Relaxed structures: P3121 GeO2(10-10) on P31c Si3N4(10-10)

3 cells of GeO2(10-10) on 2 of Si3N4(10-10), with [0001] along [0001]; the film is strained by +4.8% and −0.7% in the plane and −0.9% along its normal. The learned potential PET-MAD placed the film on the substrate, for up to three pairs of terminations. DFT then relaxed up to 6 Å on each side of the interface, with the rest of the substrate held and the rest of the film rigid, and the same atoms of each slab alone.

The interface (45 Ge, 96 N, 90 O and 72 Si atoms), relaxed in r2SCAN+rVV10:
303
Lattice="5.6136 0 0 0 15.4883 0 0 0 53.76" pbc="T T F"
N 0.843 6.242 6.642
N 0.843 13.987 6.642
N 1.518 1.291 6.825
N 1.518 9.035 6.825
N 2.784 3.973 7.223
N 2.784 11.717 7.223
Si 0.678 0.008 7.333
Si 0.678 7.752 7.333
Si 1.839 5.329 7.524
Si 1.839 13.073 7.524
Si 1.753 2.566 7.834
Si 1.753 10.31 7.834
Si 4.159 3.574 8.492
Si 4.159 11.318 8.492
N 0.137 2.799 8.729
N 0.137 10.543 8.729
N 5.445 0 8.875
N 5.445 7.744 8.875
N 3.015 2.407 9.032
N 3.015 10.151 9.032
N 1.544 5.553 9.198
N 1.544 13.297 9.198
N 4.273 5.07 9.397
N 4.273 12.814 9.397
Si 5.596 6.179 9.652
Si 5.596 13.924 9.652
Si 5.58 1.431 9.92
Si 5.58 9.175 9.92
Si 2.796 5.232 10.315
Si 2.796 12.976 10.315
Si 2.785 2.238 10.681
Si 2.785 9.982 10.681
N 1.443 1.181 10.894
N 1.443 8.926 10.894
N 4.348 1.651 11.181
N 4.348 9.395 11.181
N 2.494 3.848 11.285
N 0.181 6.541 11.34
N 2.494 11.592 11.285
N 0.181 14.285 11.34
N 2.994 6.516 11.434
N 2.994 14.26 11.434
Si 1.587 7.454 11.796
Si 1.587 15.198 11.796
Si 4.447 6.429 12.382
Si 4.447 14.173 12.382
Si 4.447 1.629 12.925
Si 4.447 9.373 12.925
Si 2.806 4.094 12.953
Si 2.806 11.838 12.953
N 4.337 4.9 13.198
N 4.337 12.644 13.198
N 1.644 0 13.503
N 4.45 0 13.503
N 0.218 2.452 13.524
N 3.025 2.452 13.482
N 1.644 7.744 13.503
N 4.45 7.744 13.503
N 0.218 10.196 13.524
N 3.025 10.196 13.482
N 1.53 4.9 13.808
N 1.53 12.644 13.808
Si 1.64 1.629 14.081
Si 5.612 4.094 14.053
Si 1.64 9.373 14.081
Si 5.612 11.838 14.053
Si 1.64 6.429 14.624
Si 1.64 14.173 14.624
Si 4.447 7.431 15.202
Si 4.447 15.175 15.202
N 0.218 6.5 15.616
N 3.025 6.536 15.637
N 0.218 14.244 15.616
N 3.025 14.281 15.637
N 5.298 3.872 15.739
N 5.298 11.616 15.739
N 1.53 1.687 15.814
N 1.53 9.431 15.814
N 4.337 1.158 16.119
N 4.337 8.902 16.119
Si 5.612 2.301 16.39
Si 5.612 10.045 16.39
Si 5.612 5.221 16.773
Si 5.612 12.966 16.773
Si 2.806 1.349 16.939
Si 2.806 9.093 16.939
Si 2.806 6.173 17.323
Si 2.806 13.917 17.323
N 1.53 5.03 17.593
N 1.53 12.774 17.593
N 4.337 5.559 17.899
N 4.337 13.303 17.899
N 2.491 0 17.974
N 2.491 7.744 17.974
N 3.025 2.628 18.097
N 0.218 2.664 18.076
N 0.218 10.409 18.076
N 3.025 10.372 18.097
Si 1.64 3.558 18.51
Si 1.64 11.303 18.51
Si 4.447 2.557 19.088
Si 4.447 10.301 19.088
Si 4.447 5.501 19.631
Si 4.447 13.245 19.631
Si 2.806 0.222 19.66
Si 2.806 7.966 19.66
N 4.337 1.028 19.904
N 4.337 8.772 19.904
N 1.644 3.872 20.21
N 4.45 3.872 20.21
N 0.218 6.324 20.23
N 3.025 6.324 20.189
N 1.644 11.616 20.21
N 4.45 11.616 20.21
N 0.218 14.068 20.23
N 3.025 14.068 20.189
N 1.53 1.028 20.515
N 1.53 8.772 20.515
Si 5.612 0.222 20.759
Si 1.64 5.501 20.788
Si 5.612 7.966 20.759
Si 1.64 13.245 20.788
Si 1.632 2.564 21.321
Si 1.623 10.302 21.334
Si 4.438 3.595 21.915
Si 4.43 11.292 21.905
N 0.197 2.619 22.311
N 3.013 2.682 22.335
N 0.193 10.37 22.303
N 2.985 10.456 22.37
N 5.316 15.442 22.436
N 1.525 5.521 22.54
N 5.297 7.753 22.453
N 1.569 13.305 22.512
N 4.338 5.051 22.834
N 4.359 12.751 22.844
Si 0.01 6.188 23.142
Si 0.036 13.873 23.085
Si 0.002 1.314 23.416
Si 5.577 9.117 23.49
Si 2.818 5.261 23.699
Si 2.834 12.971 23.652
Si 2.785 2.337 24.002
Si 2.741 10.111 24.062
N 1.51 1.171 24.279
N 1.476 8.974 24.312
N 4.287 1.544 24.512
N 4.311 9.566 24.615
N 2.997 6.619 24.737
N 2.4 11.689 24.733
N 2.666 3.853 24.766
N 0.2 6.563 24.821
N 0.327 14.185 24.776
N 3.145 14.296 24.752
Si 1.726 15.165 25.137
Si 1.609 7.503 25.255
Si 4.369 6.502 25.832
Si 4.544 14.081 25.786
Si 4.416 1.312 26.153
Si 4.358 9.463 26.34
Si 3.093 4.063 26.47
Si 2.6 11.859 26.452
O 2.028 0.074 26.708
N 4.134 12.701 26.681
O 1.694 7.905 26.821
N 4.534 7.886 26.835
N 4.153 5.244 26.871
N 2.953 10.251 26.95
N 4.942 15.388 26.904
N 3.927 2.587 27.003
O 0.059 10.305 27.042
O 1.619 3.912 27.208
O 1.329 12.573 27.302
Ge 5.325 11.913 27.812
Ge 0.883 0.042 28.043
Ge 1.624 9.347 27.954
Ge 5.068 7.363 28.494
Ge 4.529 2.378 28.704
Ge 0.998 4.546 28.697
O 0.454 1.526 28.794
O 0.733 6.229 28.781
O 0.417 8.711 29.079
O 3.202 1.468 29.281
O 5.145 3.834 29.318
O 1.946 10.59 29.308
O 3.581 7.134 29.382
O 4.548 11.983 29.377
O 1.655 14.721 29.433
O 2.273 4.417 29.909
Ge 3.249 11.094 30.332
Ge 2.799 0.225 30.407
Ge 3.103 5.863 30.469
O 4.251 14.826 30.801
O 4.24 9.775 30.867
O 4.532 5.194 31.167
O 2.335 6.777 31.726
O 2.447 11.913 31.705
O 2.384 1.235 31.761
O 5.379 2.388 32.093
O 5.338 7.535 32.191
O 5.346 12.671 32.158
Ge 4.833 4.042 32.4
Ge 4.812 9.165 32.38
Ge 4.817 14.309 32.389
Ge 1.039 1.406 32.836
Ge 1.039 6.569 32.836
Ge 1.039 11.732 32.836
O 0.52 4.921 33.093
O 0.52 10.084 33.093
O 0.52 15.247 33.093
O 3.4 4.096 33.392
O 3.4 9.258 33.392
O 3.4 14.421 33.392
O 1.544 2.061 34.374
O 1.544 7.224 34.374
O 1.544 12.386 34.374
Ge 2.938 3.061 34.717
Ge 2.938 8.223 34.717
Ge 2.938 13.386 34.717
O 4.336 2.059 35.06
O 4.336 7.222 35.06
O 4.336 12.384 35.06
O 2.455 4.082 36.041
O 2.455 9.245 36.041
O 2.455 14.408 36.041
O 5.366 4.934 36.344
O 5.366 10.096 36.344
O 5.366 15.259 36.344
Ge 4.83 1.411 36.608
Ge 4.83 6.574 36.608
Ge 4.83 11.737 36.608
Ge 1.039 3.988 37.064
Ge 1.039 9.15 37.064
Ge 1.039 14.313 37.064
O 0.52 2.34 37.32
O 0.52 7.503 37.32
O 0.52 12.665 37.32
O 3.4 1.514 37.62
O 3.4 6.677 37.62
O 3.4 11.84 37.62
O 1.544 4.642 38.602
O 1.544 9.805 38.602
O 1.544 14.968 38.602
Ge 2.938 0.479 38.945
Ge 2.938 5.642 38.945
Ge 2.938 10.805 38.945
O 4.336 4.64 39.288
O 4.336 9.803 39.288
O 4.336 14.966 39.288
O 2.455 1.501 40.269
O 2.455 6.664 40.269
O 2.455 11.827 40.269
O 5.366 2.352 40.572
O 5.366 7.515 40.572
O 5.366 12.678 40.572
Ge 4.83 3.993 40.835
Ge 4.83 9.155 40.835
Ge 4.83 14.318 40.835
Ge 1.039 1.406 41.292
Ge 1.039 6.569 41.292
Ge 1.039 11.732 41.292
O 0.52 4.921 41.548
O 0.52 10.084 41.548
O 0.52 15.247 41.548
O 3.4 4.096 41.848
O 3.4 9.258 41.848
O 3.4 14.421 41.848
O 1.553 2.059 42.827
O 1.553 7.222 42.827
O 1.553 12.385 42.827
Ge 2.988 2.996 43.144
Ge 2.988 8.159 43.144
Ge 2.988 13.321 43.144
O 4.377 1.926 43.31
O 4.377 7.089 43.31
O 4.377 12.251 43.31
O 2.618 3.833 44.612
O 2.618 8.996 44.612
O 2.618 14.158 44.612
O 5.485 4.766 44.655
O 5.485 9.928 44.655
O 5.485 15.091 44.655
Ge 4.851 1.224 44.827
Ge 4.851 6.387 44.827
Ge 4.851 11.55 44.827
O 0.438 2.144 45.689
O 0.438 7.306 45.689
O 0.438 12.469 45.689
O 3.387 1.101 45.814
O 3.387 6.264 45.814
O 3.387 11.427 45.814
Ge 0.16 3.802 46.119
Ge 2.96 4.603 46.145
Ge 0.16 8.965 46.119
Ge 2.96 9.765 46.145
Ge 0.16 14.128 46.119
Ge 2.96 14.928 46.145
O 4.283 3.887 47.039
O 4.283 9.05 47.039
O 4.283 14.212 47.039
O 1.486 4.436 47.052
O 1.486 9.598 47.052
O 1.486 14.761 47.052

The strained slab of P3121 GeO2(10-10) alone (45 Ge and 90 O atoms), relaxed in r2SCAN+rVV10:
135
Lattice="5.6136 0 0 0 15.4883 0 0 0 33.6" pbc="T T F"
O 2.205 0.966 6.795
O 4.958 0.99 6.883
O 0.201 8.227 6.953
O 3.051 3.636 7.106
O 0.621 5.436 7.32
Ge 3.556 1.937 7.374
O 0.442 13.707 7.594
Ge 0.813 1.07 7.86
O 5.47 10.719 7.919
Ge 1.609 4.152 8.031
Ge 5.551 6.857 8.088
Ge 0.828 9.292 8.246
Ge 5.245 12.422 8.182
O 0.618 2.769 8.352
O 3.873 6.702 8.643
O 2.367 10.016 8.641
O 3.65 1.894 9.123
O 3.766 12.395 9.085
O 0.778 7.858 9.334
O 1.339 0.224 9.353
O 1.912 4.831 9.607
Ge 3.186 10.936 9.873
Ge 2.913 0.645 10.068
Ge 3.228 5.869 10.063
O 4.56 4.808 10.446
O 4.483 9.886 10.416
O 4.158 14.927 10.374
O 2.338 11.68 11.198
O 2.538 6.761 11.409
O 2.579 1.466 11.557
O 5.418 12.727 11.649
O 5.403 2.355 11.659
O 5.309 7.486 11.791
Ge 4.866 3.993 11.946
Ge 4.823 14.366 11.897
Ge 4.853 9.154 11.965
Ge 1.065 1.411 12.389
Ge 1.065 6.574 12.389
Ge 1.065 11.737 12.389
O 0.545 4.926 12.645
O 0.545 10.089 12.645
O 0.545 15.252 12.645
O 3.425 4.101 12.945
O 3.425 9.263 12.945
O 3.425 14.426 12.945
O 1.569 2.066 13.927
O 1.569 7.229 13.927
O 1.569 12.391 13.927
Ge 2.963 3.066 14.27
Ge 2.963 8.228 14.27
Ge 2.963 13.391 14.27
O 4.361 2.064 14.613
O 4.361 7.227 14.613
O 4.361 12.389 14.613
O 2.481 4.087 15.594
O 2.481 9.25 15.594
O 2.481 14.413 15.594
O 5.391 4.939 15.897
O 5.391 10.101 15.897
O 5.391 15.264 15.897
Ge 4.855 1.416 16.16
Ge 4.855 6.579 16.16
Ge 4.855 11.742 16.16
Ge 1.065 3.993 16.617
Ge 1.065 9.155 16.617
Ge 1.065 14.318 16.617
O 0.545 2.345 16.873
O 0.545 7.508 16.873
O 0.545 12.67 16.873
O 3.425 1.519 17.173
O 3.425 6.682 17.173
O 3.425 11.845 17.173
O 1.569 4.647 18.155
O 1.569 9.81 18.155
O 1.569 14.973 18.155
Ge 2.963 0.484 18.498
Ge 2.963 5.647 18.498
Ge 2.963 10.81 18.498
O 4.361 4.645 18.841
O 4.361 9.808 18.841
O 4.361 14.971 18.841
O 2.481 1.506 19.822
O 2.481 6.669 19.822
O 2.481 11.832 19.822
O 5.391 2.357 20.125
O 5.391 7.52 20.125
O 5.391 12.683 20.125
Ge 4.855 3.998 20.388
Ge 4.855 9.16 20.388
Ge 4.855 14.323 20.388
Ge 1.065 1.411 20.844
Ge 1.065 6.574 20.844
Ge 1.065 11.737 20.844
O 0.545 4.926 21.101
O 0.545 10.089 21.101
O 0.545 15.252 21.101
O 3.425 4.101 21.401
O 3.425 9.263 21.401
O 3.425 14.426 21.401
O 1.578 2.064 22.379
O 1.578 7.227 22.379
O 1.578 12.39 22.379
Ge 3.013 3.001 22.697
Ge 3.013 8.164 22.697
Ge 3.013 13.326 22.697
O 4.402 1.931 22.863
O 4.402 7.094 22.863
O 4.402 12.256 22.863
O 2.643 3.838 24.165
O 5.51 4.771 24.208
O 2.643 9.001 24.165
O 5.51 9.933 24.208
O 2.643 14.163 24.165
O 5.51 15.096 24.208
Ge 4.876 1.229 24.38
Ge 4.876 6.392 24.38
Ge 4.876 11.555 24.38
O 0.463 2.149 25.242
O 0.463 7.311 25.242
O 0.463 12.474 25.242
O 3.412 1.106 25.367
O 3.412 6.269 25.367
O 3.412 11.432 25.367
Ge 0.185 3.807 25.672
Ge 2.985 4.608 25.698
Ge 0.185 8.97 25.672
Ge 2.985 9.77 25.698
Ge 0.185 14.133 25.672
Ge 2.985 14.933 25.698
O 4.308 3.892 26.592
O 1.511 4.441 26.605
O 4.308 9.055 26.592
O 1.511 9.603 26.605
O 4.308 14.217 26.592
O 1.511 14.766 26.605

The interface (45 Ge, 96 N, 90 O and 72 Si atoms), relaxed in r2SCAN+rVV10:
303
Lattice="5.6136 0 0 0 15.4883 0 0 0 53.76" pbc="T T F"
Si 5.57 0.753 7.093
Si 5.57 8.497 7.093
N 1.598 1.053 7.235
N 1.598 8.797 7.235
N 2.188 3.832 7.37
N 2.188 11.576 7.37
N 4.275 1.631 7.565
N 0.08 6.882 7.585
N 4.275 9.376 7.565
N 0.08 14.626 7.585
Si 2.639 2.337 7.717
Si 2.639 10.081 7.717
N 2.951 6.314 7.942
N 2.951 14.058 7.942
Si 1.681 7.311 8.196
Si 1.681 15.055 8.196
Si 2.659 4.718 8.685
Si 4.455 6.425 8.704
Si 2.659 12.462 8.685
Si 4.455 14.169 8.704
Si 4.406 1.581 9.383
N 4.346 4.861 9.381
Si 4.406 9.325 9.383
N 4.346 12.605 9.381
N 2.893 2.305 9.534
N 2.893 10.049 9.534
N 0.167 2.429 9.872
N 1.585 7.73 9.865
N 4.462 7.704 9.879
N 0.167 10.174 9.872
N 4.462 15.448 9.879
N 1.585 15.474 9.865
N 1.467 4.974 9.998
N 1.467 12.718 9.998
Si 5.582 4.106 10.31
Si 5.582 11.85 10.31
Si 1.6 1.611 10.396
Si 1.6 9.356 10.396
Si 1.617 6.413 10.949
Si 1.617 14.157 10.949
Si 4.442 7.4 11.551
Si 4.442 15.145 11.551
N 3.018 6.502 11.947
N 3.018 14.246 11.947
N 5.298 3.872 12.042
N 0.223 6.506 11.97
N 5.298 11.616 12.042
N 0.223 14.25 11.97
N 1.53 1.687 12.118
N 1.53 9.431 12.118
N 4.337 1.158 12.423
N 4.337 8.902 12.423
Si 5.612 2.301 12.693
Si 5.612 10.045 12.693
Si 5.612 5.221 13.077
Si 5.612 12.966 13.077
Si 2.806 1.349 13.243
Si 2.806 9.093 13.243
Si 2.806 6.173 13.627
Si 2.806 13.917 13.627
N 1.53 5.03 13.897
N 1.53 12.774 13.897
N 4.337 5.559 14.202
N 4.337 13.303 14.202
N 2.491 0 14.278
N 2.491 7.744 14.278
N 3.025 2.628 14.4
N 0.218 2.664 14.379
N 0.218 10.409 14.379
N 3.025 10.372 14.4
Si 1.64 3.558 14.814
Si 1.64 11.303 14.814
Si 4.447 2.557 15.392
Si 4.447 10.301 15.392
Si 4.447 5.501 15.935
Si 4.447 13.245 15.935
Si 2.806 0.222 15.964
Si 2.806 7.966 15.964
N 4.337 1.028 16.208
N 4.337 8.772 16.208
N 1.644 3.872 16.513
N 4.45 3.872 16.513
N 0.218 6.324 16.534
N 3.025 6.324 16.492
N 1.644 11.616 16.513
N 4.45 11.616 16.513
N 0.218 14.068 16.534
N 3.025 14.068 16.492
N 1.53 1.028 16.819
N 1.53 8.772 16.819
Si 5.612 0.222 17.063
Si 1.64 5.501 17.091
Si 5.612 7.966 17.063
Si 1.64 13.245 17.091
Si 1.64 2.557 17.635
Si 1.64 10.301 17.635
Si 4.447 3.558 18.213
Si 4.447 11.303 18.213
N 0.218 2.628 18.626
N 3.025 2.664 18.647
N 0.218 10.372 18.626
N 3.025 10.409 18.647
N 5.298 0 18.749
N 5.298 7.744 18.749
N 1.53 5.559 18.824
N 1.53 13.303 18.824
N 4.337 5.03 19.129
N 4.337 12.774 19.129
Si 5.612 6.173 19.4
Si 5.612 13.917 19.4
Si 5.612 1.349 19.784
Si 5.612 9.093 19.784
Si 2.806 5.221 19.95
Si 2.806 12.966 19.95
Si 2.806 2.301 20.333
Si 2.806 10.045 20.333
N 1.53 1.158 20.604
N 1.53 8.902 20.604
N 4.359 1.729 20.925
N 4.356 9.463 20.926
N 2.491 3.877 21.002
N 2.51 11.626 21
N 0.238 6.504 21.072
N 3.019 6.501 21.091
N 3.046 14.245 21.099
N 0.207 14.258 21.084
Si 1.637 7.439 21.526
Si 1.638 15.142 21.478
Si 4.452 6.455 22.048
Si 4.448 14.152 22.136
Si 4.396 1.629 22.642
Si 2.789 4.144 22.691
Si 4.479 9.446 22.691
Si 2.813 11.826 22.709
N 4.314 4.965 22.966
N 4.496 7.755 23.128
N 4.312 12.677 23.052
N 1.604 15.478 23.133
N 4.447 0.035 23.22
N 2.984 2.476 23.181
N 1.614 7.765 23.21
N 3.002 10.186 23.202
N 0.176 10.312 23.408
N 0.088 2.459 23.506
N 1.541 4.936 23.596
N 1.59 12.603 23.628
Si 1.64 1.579 23.692
Si 1.596 9.413 23.803
Si 5.561 4.321 23.983
Si 5.597 12.034 24.148
Si 1.589 14.164 24.325
Si 1.679 6.486 24.396
Si 4.503 7.382 24.791
Si 4.489 14.99 24.897
N 0.128 13.966 25.124
N 2.876 14.688 25.319
N 1.463 1.593 25.42
Si 5.507 2.316 25.378
N 0.227 6.487 25.352
N 2.986 6.838 25.411
N 5.168 3.914 25.593
N 4.388 8.868 25.578
N 1.567 9.292 25.563
N 5.303 11.438 25.819
N 4.412 1.075 26.048
Si 2.582 0.62 26.215
Si 2.875 8.406 26.207
Si 0.041 9.784 26.2
O 1.714 4.784 27.025
Ge 0.251 5.752 27.075
Ge 4.918 12.154 27.45
O 4.079 13.686 27.48
O 2.214 0.236 27.725
O 3.368 2.751 27.801
O 3.097 8.333 27.794
O 5.577 9.643 27.831
Ge 4.714 1.684 27.944
O 4.413 5.467 28.049
Ge 3.022 4.441 28.097
O 0.638 2.413 28.263
O 0.827 7.04 28.28
O 0.825 12.426 28.335
O 3.741 11.279 28.498
Ge 3.308 14.673 28.649
Ge 3.937 9.546 28.781
O 4.508 0.412 29.069
Ge 1.223 8.046 29.645
O 2.277 4.279 29.718
Ge 1.065 3.021 29.877
O 2.448 9.293 29.917
Ge 0.977 13.046 29.932
O 2.319 14.187 29.978
O 5.116 8.877 30.171
O 5.084 3.613 30.298
O 5.04 13.781 30.335
O 1.531 1.739 30.981
O 1.443 6.961 31.059
O 1.359 11.918 31.204
O 4.097 5.963 31.586
O 4.101 11.11 31.589
O 4.116 0.777 31.671
Ge 4.569 4.307 31.807
Ge 4.578 9.45 31.813
Ge 4.58 14.599 31.816
Ge 2.76 1.715 32.239
Ge 2.76 6.878 32.239
Ge 2.76 12.041 32.239
O 3.28 3.363 32.496
O 3.28 8.526 32.496
O 3.28 13.688 32.496
O 0.4 4.189 32.796
O 0.4 9.351 32.796
O 0.4 14.514 32.796
O 2.256 1.061 33.777
O 2.256 6.223 33.777
O 2.256 11.386 33.777
Ge 0.862 0.061 34.121
Ge 0.862 5.224 34.121
Ge 0.862 10.386 34.121
O 5.078 1.063 34.464
O 5.078 6.225 34.464
O 5.078 11.388 34.464
O 1.344 4.202 35.444
O 1.344 9.365 35.444
O 1.344 14.527 35.444
O 4.048 3.351 35.748
O 4.048 8.513 35.748
O 4.048 13.676 35.748
Ge 4.584 1.71 36.011
Ge 4.584 6.873 36.011
Ge 4.584 12.036 36.011
Ge 2.76 4.297 36.467
Ge 2.76 9.459 36.467
Ge 2.76 14.622 36.467
O 3.28 0.782 36.724
O 3.28 5.944 36.724
O 3.28 11.107 36.724
O 0.4 1.607 37.023
O 0.4 6.77 37.023
O 0.4 11.933 37.023
O 2.256 3.642 38.005
O 2.256 8.805 38.005
O 2.256 13.968 38.005
Ge 0.862 2.642 38.348
Ge 0.862 7.805 38.348
Ge 0.862 12.968 38.348
O 5.078 3.644 38.691
O 5.078 8.807 38.691
O 5.078 13.97 38.691
O 1.344 1.62 39.672
O 1.344 6.783 39.672
O 1.344 11.946 39.672
O 4.048 0.769 39.976
O 4.048 5.932 39.976
O 4.048 11.095 39.976
Ge 4.584 4.292 40.239
Ge 4.584 9.454 40.239
Ge 4.584 14.617 40.239
Ge 2.76 1.715 40.695
Ge 2.76 6.878 40.695
Ge 2.76 12.041 40.695
O 3.28 3.363 40.952
O 3.28 8.526 40.952
O 3.28 13.688 40.952
O 0.4 4.189 41.251
O 0.4 9.351 41.251
O 0.4 14.514 41.251
O 2.247 1.062 42.23
O 2.247 6.225 42.23
O 2.247 11.388 42.23
Ge 0.812 0.126 42.547
Ge 0.812 5.288 42.547
Ge 0.812 10.451 42.547
O 5.036 1.196 42.714
O 5.036 6.358 42.714
O 5.036 11.521 42.714
O 1.181 4.451 44.015
O 1.181 9.614 44.015
O 1.181 14.777 44.015
O 3.928 3.519 44.058
O 3.928 8.681 44.058
O 3.928 13.844 44.058
Ge 4.562 1.897 44.23
Ge 4.562 7.06 44.23
Ge 4.562 12.223 44.23
O 3.362 0.978 45.093
O 3.362 6.141 45.093
O 3.362 11.303 45.093
O 0.413 2.02 45.218
O 0.413 7.183 45.218
O 0.413 12.346 45.218
Ge 0.84 3.682 45.549
Ge 3.639 4.482 45.522
Ge 0.84 8.844 45.549
Ge 3.639 9.645 45.522
Ge 0.84 14.007 45.549
Ge 3.639 14.807 45.522
O 5.13 4.398 46.442
O 5.13 9.56 46.442
O 5.13 14.723 46.442
O 2.313 3.849 46.455
O 2.313 9.011 46.455
O 2.313 14.174 46.455
